Relaxed surfaces of P4Li24Zn7Cu (P3m1)

Miller indices refer to the conventional cell with roughly a = 8.5 Å, c = 8.0 Å. A slab's termination, or an adsorbate's site, needn't be the most stable one. Unless it was free, the lattice is the bulk crystal's, which may come from another functional.

A (0001) slab (1 Cu, 24 Li, 4 P and 7 Zn atoms), relaxed in RPBE with the first 13 atoms held:
36
Lattice="8.6696 0 0 -4.3348 7.5081 0 0 0 21.5577" pbc="T T F"
Li 2.177 1.257 9.634
Li 6.493 1.257 9.634
Li 4.335 4.994 9.634
Li 0 5.005 9.67
Li 0 0 10.677
Li -2.166 3.755 10.667
Li 2.166 3.755 10.667
Li 0 7.506 10.667
Zn 0 2.55 11.785
Zn 4.335 2.503 11.752
Zn -2.126 6.233 11.785
Zn 2.126 6.233 11.785
Cu 0 5.005 12.327
Li 2.172 1.254 7.141
Li 6.497 1.254 7.141
Li 4.335 5 7.141
Li 0 5.005 7.157
P 0 0 8.202
P 4.335 0.004 8.185
P 2.171 3.752 8.185
P 6.499 3.752 8.185
Li 0 2.506 8.449
Li -2.164 6.255 8.449
Li 2.164 6.255 8.449
Li 4.335 2.503 8.454
Zn 2.174 1.255 12.505
Zn 6.496 1.255 12.505
Zn 4.335 4.998 12.505
Li 0 0 13.238
Li -2.094 3.796 13.215
Li 2.094 3.796 13.215
Li 0 7.424 13.215
Li 4.335 2.503 14.384
Li 0 2.511 14.461
Li -2.16 6.253 14.461
Li 2.16 6.253 14.461

A (0001) slab (1 Cu, 24 Li, 4 P and 7 Zn atoms), relaxed in RPBE with the first 20 atoms held:
36
Lattice="8.6696 0 0 -4.3348 7.5081 0 0 0 21.5577" pbc="T T F"
Li 2.172 1.254 5.891
Li 6.497 1.254 5.891
Li 0 5.005 5.907
Li 4.335 5 5.891
P 4.335 0.004 6.935
P 2.171 3.752 6.935
P 6.499 3.752 6.935
P 0 0 6.952
Li 0 2.506 7.199
Li 4.335 2.503 7.204
Li -2.164 6.255 7.199
Li 2.164 6.255 7.199
Li 2.177 1.257 8.384
Li 6.493 1.257 8.384
Li 0 5.005 8.42
Li 4.335 4.994 8.384
Li 0 0 9.427
Li -2.166 3.755 9.417
Li 2.166 3.755 9.417
Li 0 7.506 9.417
Zn 4.335 2.503 10.619
Zn 0 2.542 10.656
Zn -2.134 6.237 10.656
Zn 2.134 6.237 10.656
Zn 2.16 1.247 11.272
Zn 6.51 1.247 11.272
Cu 0 5.005 11.275
Zn 4.335 5.014 11.272
Li -2.155 3.761 11.976
Li 2.155 3.761 11.976
Li 0 7.494 11.976
Li 0 0 12.138
Li 4.335 2.503 13.255
Li 0 2.703 13.288
Li -1.994 6.157 13.288
Li 1.994 6.157 13.288

A (0001) slab (1 Cu, 24 Li, 4 P and 7 Zn atoms), relaxed in RPBE with the first 20 atoms held:
36
Lattice="8.6696 0 0 -4.3348 7.5081 0 0 0 21.5577" pbc="T T F"
Li 0 2.511 5.847
Li -2.16 6.253 5.847
Li 2.16 6.253 5.847
Li 4.335 2.503 5.923
Li 0 0 7.07
Li -2.094 3.796 7.092
Li 2.094 3.796 7.092
Li 0 7.424 7.092
Zn 2.174 1.255 7.802
Zn 6.496 1.255 7.802
Zn 4.335 4.998 7.802
Cu 0 5.005 7.98
Zn 0 2.55 8.522
Zn -2.126 6.233 8.522
Zn 2.126 6.233 8.522
Zn 4.335 2.503 8.556
Li 0 0 9.631
Li -2.166 3.755 9.641
Li 2.166 3.755 9.641
Li 0 7.506 9.641
Li 2.171 1.253 10.71
Li 6.499 1.253 10.71
Li 0 5.005 10.698
Li 4.335 5.002 10.71
Li 0 2.505 11.88
Li 4.335 2.503 11.866
Li -2.165 6.255 11.88
Li 2.165 6.255 11.88
P 0 0 12.121
P 4.335 0.003 12.138
P 2.17 3.753 12.138
P 6.5 3.753 12.138
Li 2.175 1.256 13.192
Li 6.494 1.256 13.192
Li 0 5.005 13.188
Li 4.335 4.996 13.192

A (0001) slab with N added as an adsorbate (1 Cu, 24 Li, 1 N, 4 P and 7 Zn atoms), relaxed in RPBE with the first 20 atoms held:
37
Lattice="8.6696 0 0 -4.3348 7.5081 0 0 0 21.5577" pbc="T T F"
Li 2.172 1.254 5.891
Li 6.497 1.254 5.891
Li 0 5.005 5.907
Li 4.335 5 5.891
P 4.335 0.004 6.935
P 2.171 3.752 6.935
P 6.499 3.752 6.935
P 0 0 6.952
Li 0 2.506 7.199
Li 4.335 2.503 7.204
Li -2.164 6.255 7.199
Li 2.164 6.255 7.199
Li 2.177 1.257 8.384
Li 6.493 1.257 8.384
Li 0 5.005 8.42
Li 4.335 4.994 8.384
Li 0 0 9.427
Li -2.166 3.755 9.417
Li 2.166 3.755 9.417
Li 0 7.506 9.417
Zn -2.145 6.244 10.639
Zn 0.095 2.574 10.652
Zn 4.227 2.565 10.663
Zn 2.153 6.139 10.652
Zn 6.472 1.269 11.006
Cu -0.027 5.021 11.169
Zn 2.169 1.227 11.407
Zn 4.357 5.016 11.407
Li 4.532 0.002 12.111
Li 6.599 3.582 12.111
Li 8.414 0.148 12.155
Li 2.069 3.811 12.356
N 6.556 1.22 13.045
Li -2.19 6.27 13.231
Li 4.912 2.169 13.438
Li -0.54 2.186 13.589
Li 2.172 6.883 13.589

A (0001) slab (1 Cu, 24 Li, 4 P and 7 Zn atoms), relaxed in RPBE with the first 20 atoms held:
36
Lattice="8.6696 0 0 -4.3348 7.5081 0 0 0 21.5577" pbc="T T F"
Li 2.172 1.254 5.891
Li 6.497 1.254 5.891
Li 0 5.005 5.907
Li 4.335 5 5.891
P 4.335 0.004 6.935
P 2.171 3.752 6.935
P 6.499 3.752 6.935
P 0 0 6.952
Li 0 2.506 7.199
Li 4.335 2.503 7.204
Li -2.164 6.255 7.199
Li 2.164 6.255 7.199
Li 2.177 1.257 8.384
Li 6.493 1.257 8.384
Li 0 5.005 8.42
Li 4.335 4.994 8.384
Li 0 0 9.427
Li -2.166 3.755 9.417
Li 2.166 3.755 9.417
Li 0 7.506 9.417
Zn 4.335 2.502 10.569
Zn -0.001 2.516 10.753
Zn -2.157 6.251 10.754
Zn 2.155 6.252 10.753
Cu -0.001 5.006 10.943
Zn 2.222 1.284 11.424
Zn 6.447 1.283 11.425
Zn 4.334 4.942 11.424
Li 0.001 0 11.878
Li -1.965 3.872 12.161
Li 1.962 3.872 12.162
Li -0.001 7.274 12.161
Li 4.333 2.504 13.184
Li -0.002 2.085 13.48
Li -2.529 6.466 13.482
Li 2.528 6.468 13.48
